Relaxed structures: Pm-3m Ti3AlN(100) on Pnma Mg2SiO4(101)

4 cells of Ti3AlN(100) on 1 of Mg2SiO4(101), with [011] along [010]; the film is strained by +2.2% and −3.9% in the plane and +1.2% along its normal. The learned potential PET-MAD placed the film on the substrate, for up to three pairs of terminations. DFT then relaxed up to 6 Å on each side of the interface, with the rest of the substrate held and the rest of the film rigid, and the same atoms of each slab alone.

The interface (12 Al, 40 Mg, 12 N, 80 O, 20 Si and 36 Ti atoms), relaxed in r2SCAN+rVV10:
200
Lattice="5.9408 0 0 0 11.1709 0 0 0 48" pbc="T T F"
Mg 2.534 1.664 7.448
Mg 3.251 6.967 7.429
O 3.185 3.461 7.505
O 0.024 3.227 7.579
O 4.549 8.262 7.624
O 1.623 7.895 8.029
Si 4.574 2.934 8.319
O 4.216 1.319 8.4
Mg 1.467 4.225 8.414
O 1.429 0.592 8.542
Mg 1.494 9.774 8.621
O 2.752 5.825 8.913
O 0.207 5.769 9.001
Si 4.504 8.799 9.115
Si 1.417 6.791 9.235
O 3.22 9.748 9.511
O 5.766 9.727 9.566
O 1.53 2.997 9.95
O 4.5 3.529 9.883
Si 1.438 1.347 9.98
Mg 4.413 0.203 10.118
Mg 4.482 5.638 10.124
O 4.452 7.685 10.351
O 1.478 7.472 10.714
O 2.729 1.023 10.934
O 0.123 1.092 10.901
Mg 3.014 3.098 11.326
Mg 5.939 3.15 11.335
Mg 2.986 8.727 11.368
Mg 5.919 8.719 11.393
O 3.169 5.181 11.831
O 5.756 5.186 11.859
O 4.45 10.006 11.99
O 1.484 9.77 12.335
Mg 1.492 6.163 12.487
Mg 1.485 0.614 12.587
O 1.485 2.756 12.754
O 4.456 3.189 12.789
Si 4.456 4.847 12.792
O 0.187 7.77 13.249
O 2.784 7.77 13.249
Si 4.456 10.727 13.421
Si 1.485 8.71 13.599
O 3.157 0.497 13.77
O 5.754 0.497 13.77
Si 1.485 3.419 14.228
O 1.485 5.077 14.231
O 4.456 5.51 14.265
Mg 4.456 7.653 14.432
Mg 4.456 2.102 14.506
O 4.456 9.668 14.697
O 1.485 9.418 15.051
O 0.187 3.086 15.174
O 2.784 3.086 15.174
Mg 0 5.139 15.656
Mg 2.97 5.139 15.656
Mg 0 10.724 15.656
Mg 2.97 10.724 15.656
O 3.157 7.191 16.137
O 5.754 7.191 16.137
O 4.456 0.859 16.26
O 1.485 0.609 16.615
Mg 1.485 8.175 16.805
Mg 1.485 2.624 16.879
O 1.485 4.767 17.046
O 4.456 5.2 17.081
Si 4.456 6.858 17.083
O 0.187 9.781 17.541
O 2.784 9.781 17.541
Si 4.456 1.567 17.712
Si 1.485 10.721 17.89
O 3.157 2.507 18.062
O 5.754 2.507 18.062
Si 1.485 5.43 18.52
O 1.485 7.088 18.522
O 4.456 7.521 18.557
Mg 4.456 9.664 18.724
Mg 4.456 4.113 18.798
O 4.456 0.508 18.988
O 1.485 0.258 19.343
O 0.187 5.097 19.465
O 2.784 5.097 19.465
Mg 0 1.564 19.947
Mg 2.97 1.564 19.947
Mg 0 7.149 19.947
Mg 2.97 7.149 19.947
O 3.157 9.202 20.429
O 5.754 9.202 20.429
O 4.456 2.87 20.552
O 1.485 2.62 20.906
Mg 1.485 10.186 21.096
Mg 1.485 4.635 21.17
O 1.485 6.778 21.338
O 4.456 7.211 21.372
Si 4.456 8.869 21.375
O 0.187 0.621 21.833
O 2.784 0.621 21.833
Si 4.456 3.578 22.004
Si 1.485 1.561 22.182
O 3.157 4.518 22.354
O 5.754 4.518 22.354
Si 1.485 7.441 22.811
O 1.485 9.099 22.814
O 4.469 9.523 22.842
Mg 4.457 0.504 22.984
Mg 4.456 6.125 23.105
O 4.449 2.524 23.281
O 1.483 2.283 23.628
O 2.784 7.097 23.744
O 0.202 7.106 23.783
Mg 3.004 9.134 24.227
Mg 0.057 9.199 24.238
Mg 2.949 3.57 24.254
Mg 5.926 3.576 24.271
O 5.755 0.064 24.634
O 3.157 0.023 24.658
O 4.405 4.835 24.926
O 1.478 4.607 25.337
Mg 1.496 0.978 25.355
Mg 1.478 6.654 25.495
O 4.525 9.255 25.617
Si 4.465 10.914 25.595
O 1.582 8.788 25.68
O 0.171 2.571 26.102
O 2.76 2.567 26.14
Si 4.292 5.541 26.388
Si 1.465 3.467 26.544
O 3.145 6.634 26.61
O 5.68 6.438 26.691
O 4.462 0.453 27.024
O 1.443 11.088 27.036
Si 1.7 9.499 27.146
Mg 4.446 2.434 27.183
Mg 4.553 8.104 27.204
O 4.325 4.442 27.642
O 0.37 9.004 28.029
O 3.076 9.213 28
O 1.361 3.965 28.084
Mg 5.845 11.116 28.225
Mg 0.082 5.436 28.325
Ti 3.713 3.936 29.799
Ti 3.429 9.406 29.929
Ti 0.523 8.846 30.038
Ti 0.766 3.251 30.051
N 2.537 2.225 30.204
N 5.474 4.951 30.246
N 5.34 10.549 30.199
N 2.35 7.787 30.333
Ti 4.276 1.155 30.364
Ti 1.288 0.6 30.616
Ti 4.082 6.586 30.605
Ti 1.118 6.228 30.79
Ti 5.449 10.455 32.349
Al 5.686 2.082 32.428
Ti 2.662 2.281 32.366
Ti 5.426 4.768 32.37
Al 2.662 4.98 32.439
Ti 2.523 7.93 32.431
Al 5.563 7.726 32.485
Al 2.65 10.602 32.459
Ti 1.218 0.638 34.398
Ti 4.201 0.893 34.445
N 5.569 4.937 34.445
Ti 1.184 6.224 34.379
Ti 4.164 6.461 34.43
N 5.574 10.539 34.445
N 2.613 2.153 34.454
Ti 1.01 3.411 34.454
Ti 3.968 3.686 34.486
N 2.583 7.742 34.477
Ti 0.988 9.018 34.486
Ti 3.957 9.291 34.479
Ti 2.578 2.162 36.534
Al 5.549 2.163 36.514
Al 2.579 4.956 36.514
Ti 5.549 4.955 36.534
Ti 2.578 7.748 36.534
Al 5.549 7.749 36.514
Al 2.579 10.541 36.514
Ti 5.549 10.54 36.534
Ti 1.092 0.768 38.596
Ti 4.059 0.768 38.597
N 2.576 2.166 38.602
Ti 1.089 3.561 38.597
Ti 4.062 3.56 38.596
N 5.547 4.959 38.602
Ti 1.092 6.353 38.596
Ti 4.059 6.354 38.597
N 2.576 7.752 38.602
Ti 1.089 9.146 38.597
Ti 4.062 9.146 38.596
N 5.547 10.544 38.602
Ti 2.575 2.165 40.632
Al 5.547 2.166 40.579
Al 2.577 4.958 40.579
Ti 5.545 4.958 40.632
Ti 2.575 7.751 40.632
Al 5.547 7.751 40.579
Al 2.577 10.544 40.579
Ti 5.545 10.543 40.632

The strained slab of Pm-3m Ti3AlN(100) alone (12 Al, 12 N and 36 Ti atoms), relaxed in r2SCAN+rVV10:
60
Lattice="5.9408 0 0 0 11.1709 0 0 0 24" pbc="T T F"
N 2.646 2.135 6.765
N 5.617 4.927 6.765
N 2.647 7.72 6.765
N 5.617 10.513 6.765
Ti 1.16 0.739 7.076
Ti 4.13 0.738 7.075
Ti 1.161 3.532 7.075
Ti 4.131 3.531 7.077
Ti 1.161 6.324 7.077
Ti 4.131 6.323 7.075
Ti 1.162 9.117 7.075
Ti 4.132 9.116 7.076
Ti 2.648 2.135 8.989
Al 5.617 2.135 8.966
Al 2.646 4.928 8.966
Ti 5.615 4.927 8.989
Ti 2.65 7.72 8.989
Al 5.618 7.72 8.966
Al 2.645 10.513 8.966
Ti 5.614 10.513 8.988
Ti 1.159 0.741 11.059
Ti 4.129 0.735 11.062
N 2.646 2.135 11.053
Ti 1.163 3.533 11.06
Ti 4.134 3.528 11.061
N 5.617 4.927 11.053
Ti 1.16 6.325 11.059
Ti 4.13 6.321 11.062
N 2.646 7.72 11.053
Ti 1.163 9.119 11.06
Ti 4.134 9.113 11.061
N 5.617 10.513 11.053
Ti 2.646 2.134 13.13
Al 5.617 2.135 13.109
Al 2.647 4.928 13.109
Ti 5.617 4.926 13.13
Ti 2.646 7.719 13.13
Al 5.617 7.72 13.109
Al 2.647 10.513 13.109
Ti 5.617 10.512 13.13
Ti 1.16 0.739 15.191
Ti 4.127 0.74 15.193
N 2.644 2.138 15.197
Ti 1.157 3.532 15.193
Ti 4.13 3.532 15.191
N 5.615 4.93 15.197
Ti 1.16 6.324 15.191
Ti 4.127 6.325 15.193
N 2.644 7.723 15.197
Ti 1.157 9.118 15.193
Ti 4.13 9.117 15.191
N 5.615 10.516 15.197
Ti 2.643 2.137 17.227
Al 5.615 2.137 17.174
Al 2.645 4.93 17.174
Ti 5.613 4.929 17.227
Ti 2.643 7.722 17.227
Al 5.615 7.723 17.174
Al 2.645 10.515 17.174
Ti 5.613 10.515 17.227

The interface (12 Al, 40 Mg, 12 N, 80 O, 20 Si and 36 Ti atoms), relaxed in r2SCAN+rVV10:
200
Lattice="5.9408 0 0 0 11.1709 0 0 0 48" pbc="T T F"
Mg 2.534 1.664 7.383
O 3.185 3.461 7.44
Mg 3.251 6.967 7.363
O 0.024 3.227 7.513
O 4.549 8.262 7.558
O 1.623 7.895 7.963
O 4.216 1.319 8.335
Si 4.574 2.934 8.254
Mg 1.467 4.225 8.349
O 1.429 0.592 8.476
Mg 1.494 9.774 8.555
O 2.752 5.825 8.848
O 0.207 5.769 8.936
Si 4.504 8.799 9.049
Si 1.417 6.791 9.17
O 3.22 9.748 9.445
O 5.766 9.727 9.5
O 4.5 3.529 9.817
Si 1.438 1.347 9.915
O 1.53 2.997 9.884
Mg 4.413 0.203 10.052
Mg 4.482 5.638 10.059
O 4.452 7.685 10.285
O 1.478 7.472 10.648
O 0.123 1.092 10.836
O 2.729 1.023 10.869
Mg 3.014 3.098 11.261
Mg 5.939 3.15 11.269
Mg 2.986 8.727 11.302
Mg 5.919 8.719 11.327
O 3.169 5.181 11.765
O 5.756 5.186 11.793
O 4.45 10.006 11.924
O 1.484 9.77 12.269
Mg 1.492 6.163 12.421
Mg 1.485 0.614 12.521
O 1.485 2.756 12.689
O 4.456 3.189 12.723
Si 4.456 4.847 12.726
O 0.187 7.77 13.184
O 2.784 7.77 13.184
Si 4.456 10.727 13.355
Si 1.485 8.71 13.533
O 3.157 0.497 13.705
O 5.754 0.497 13.705
Si 1.485 3.419 14.162
O 1.485 5.077 14.165
O 4.456 5.51 14.2
Mg 4.456 2.102 14.441
Mg 4.456 7.653 14.367
O 4.456 9.668 14.631
O 1.485 9.418 14.986
O 0.187 3.086 15.108
O 2.784 3.086 15.108
Mg 0 5.139 15.59
Mg 2.97 5.139 15.59
Mg 0 10.724 15.59
Mg 2.97 10.724 15.59
O 3.157 7.191 16.072
O 5.754 7.191 16.072
O 4.456 0.859 16.194
O 1.485 0.609 16.549
Mg 1.485 8.175 16.739
Mg 1.485 2.624 16.813
O 1.485 4.767 16.98
O 4.456 5.2 17.015
Si 4.456 6.858 17.018
O 0.187 9.781 17.475
O 2.784 9.781 17.475
Si 4.456 1.567 17.647
Si 1.485 10.721 17.825
O 3.157 2.507 17.996
O 5.754 2.507 17.996
Si 1.485 5.43 18.454
O 1.485 7.088 18.457
O 4.456 7.521 18.491
Mg 4.456 4.113 18.733
Mg 4.456 9.664 18.659
O 4.456 0.508 18.923
O 1.485 0.258 19.277
O 0.187 5.097 19.4
O 2.784 5.097 19.4
Mg 0 1.564 19.882
Mg 2.97 1.564 19.882
Mg 0 7.149 19.882
Mg 2.97 7.149 19.882
O 3.157 9.202 20.364
O 5.754 9.202 20.364
O 4.456 2.87 20.486
O 1.485 2.62 20.841
Mg 1.485 10.186 21.031
Mg 1.485 4.635 21.105
O 1.485 6.778 21.272
O 4.456 7.211 21.307
Si 4.456 8.869 21.31
O 0.187 0.621 21.767
O 2.784 0.621 21.767
Si 4.456 3.578 21.939
Si 1.485 1.561 22.117
O 3.157 4.518 22.288
O 5.754 4.518 22.288
Si 1.485 7.441 22.746
O 1.485 9.099 22.748
O 4.468 9.513 22.785
Mg 4.46 0.497 22.921
Mg 4.46 6.121 23.027
O 4.447 2.521 23.215
O 1.481 2.281 23.564
O 0.202 7.109 23.71
O 2.782 7.097 23.682
Mg 2.946 3.578 24.193
Mg 5.916 3.56 24.212
Mg 2.996 9.135 24.181
Mg 0.045 9.173 24.204
O 3.178 0.032 24.576
O 5.768 0.035 24.6
O 4.412 4.885 24.772
Mg 1.519 0.947 25.273
O 1.444 4.58 25.325
Mg 1.511 6.649 25.409
Si 4.458 10.931 25.55
O 4.492 9.274 25.602
O 1.587 8.743 25.675
O 0.167 2.485 26.04
O 2.764 2.548 26.059
Si 4.357 5.597 26.236
Si 1.446 3.396 26.493
O 5.715 6.548 26.534
O 3.17 6.63 26.535
O 4.465 0.473 26.986
O 1.61 11.024 26.954
Mg 4.399 2.509 27.167
Mg 4.571 8.127 27.182
Si 1.728 9.425 27.158
O 4.496 4.487 27.415
Mg 0.037 0.036 28.042
O 1.307 3.818 28.047
Mg 0.196 5.418 28.086
O 3.009 9.01 28.124
O 0.343 9.103 28.056
Al 3.452 8.943 30.012
Ti 0.865 3.337 30.093
Ti 0.467 8.896 30.119
Ti 3.84 0.681 30.231
Al 3.832 3.307 30.284
Ti 3.813 6.095 30.251
Al 0.734 0.622 30.458
Al 0.727 6.186 30.482
N 3.675 0.536 32.242
N 0.748 3.351 32.19
Ti 2.25 4.718 32.237
N 3.678 6.155 32.243
Ti 2.213 7.597 32.228
N 0.67 8.942 32.204
Ti 2.173 10.31 32.198
Ti 5.116 10.293 32.247
Ti 2.258 1.98 32.279
Ti 5.188 4.721 32.33
Ti 5.159 7.531 32.336
Ti 5.212 1.947 32.362
Al 0.722 0.546 34.318
Ti 3.669 0.531 34.317
Al 3.704 3.342 34.33
Ti 0.776 3.352 34.301
Al 0.726 6.145 34.316
Ti 3.662 6.137 34.313
Ti 0.754 8.937 34.299
Al 3.677 8.928 34.318
N 3.695 0.549 36.382
Ti 2.209 1.945 36.393
Ti 5.18 1.945 36.391
N 0.725 3.342 36.382
Ti 2.21 4.738 36.391
Ti 5.179 4.738 36.393
N 3.695 6.135 36.382
Ti 2.209 7.53 36.393
Ti 5.18 7.53 36.391
N 0.725 8.927 36.382
Ti 2.21 10.323 36.391
Ti 5.179 10.323 36.393
Al 0.728 0.548 38.466
Ti 3.696 0.548 38.458
Ti 0.726 3.341 38.458
Al 3.698 3.341 38.466
Al 0.728 6.134 38.466
Ti 3.696 6.134 38.458
Ti 0.726 8.927 38.458
Al 3.698 8.927 38.466
Ti 2.213 1.944 40.345
Ti 5.181 1.944 40.347
Ti 2.21 4.737 40.347
Ti 5.184 4.736 40.345
Ti 2.213 7.529 40.345
Ti 5.181 7.53 40.347
Ti 2.21 10.323 40.347
Ti 5.184 10.322 40.345
N 3.698 0.547 40.68
N 0.727 3.339 40.68
N 3.698 6.132 40.68
N 0.727 8.925 40.68

The strained slab of Pm-3m Ti3AlN(100) alone (12 Al, 12 N and 36 Ti atoms), relaxed in r2SCAN+rVV10:
60
Lattice="5.9408 0 0 0 11.1709 0 0 0 24" pbc="T T F"
Al 0.771 0.56 6.803
Ti 3.741 0.56 6.779
Ti 0.771 3.352 6.779
Al 3.741 3.352 6.803
Al 0.771 6.145 6.803
Ti 3.741 6.145 6.779
Ti 0.771 8.938 6.779
Al 3.741 8.938 6.803
N 3.741 0.56 8.787
Ti 2.256 1.956 8.847
Ti 5.226 1.956 8.847
N 0.77 3.352 8.787
Ti 2.256 4.749 8.847
Ti 5.226 4.749 8.847
N 3.741 6.145 8.787
Ti 2.256 7.542 8.847
Ti 5.226 7.542 8.847
N 0.77 8.938 8.787
Ti 2.256 10.334 8.847
Ti 5.226 10.334 8.847
Al 0.771 0.56 10.873
Ti 3.74 0.559 10.863
Ti 0.77 3.352 10.863
Al 3.741 3.352 10.873
Al 0.771 6.145 10.873
Ti 3.74 6.145 10.863
Ti 0.77 8.938 10.863
Al 3.741 8.938 10.873
N 3.741 0.56 12.931
Ti 2.255 1.956 12.943
Ti 5.227 1.956 12.94
N 0.771 3.353 12.931
Ti 2.256 4.748 12.94
Ti 5.226 4.748 12.943
N 3.741 6.145 12.931
Ti 2.255 7.541 12.943
Ti 5.227 7.541 12.94
N 0.771 8.938 12.931
Ti 2.256 10.334 12.94
Ti 5.226 10.334 12.943
Al 0.774 0.559 15.015
Ti 3.743 0.559 15.007
Ti 0.773 3.352 15.007
Al 3.745 3.352 15.015
Al 0.774 6.144 15.015
Ti 3.743 6.145 15.007
Ti 0.773 8.937 15.007
Al 3.745 8.937 15.015
Ti 2.26 1.954 16.894
Ti 5.227 1.955 16.896
Ti 2.257 4.748 16.896
Ti 5.23 4.747 16.894
Ti 2.26 7.54 16.894
Ti 5.227 7.54 16.896
Ti 2.257 10.333 16.896
Ti 5.23 10.332 16.894
N 3.744 0.557 17.229
N 0.774 3.35 17.229
N 3.744 6.143 17.229
N 0.774 8.935 17.229
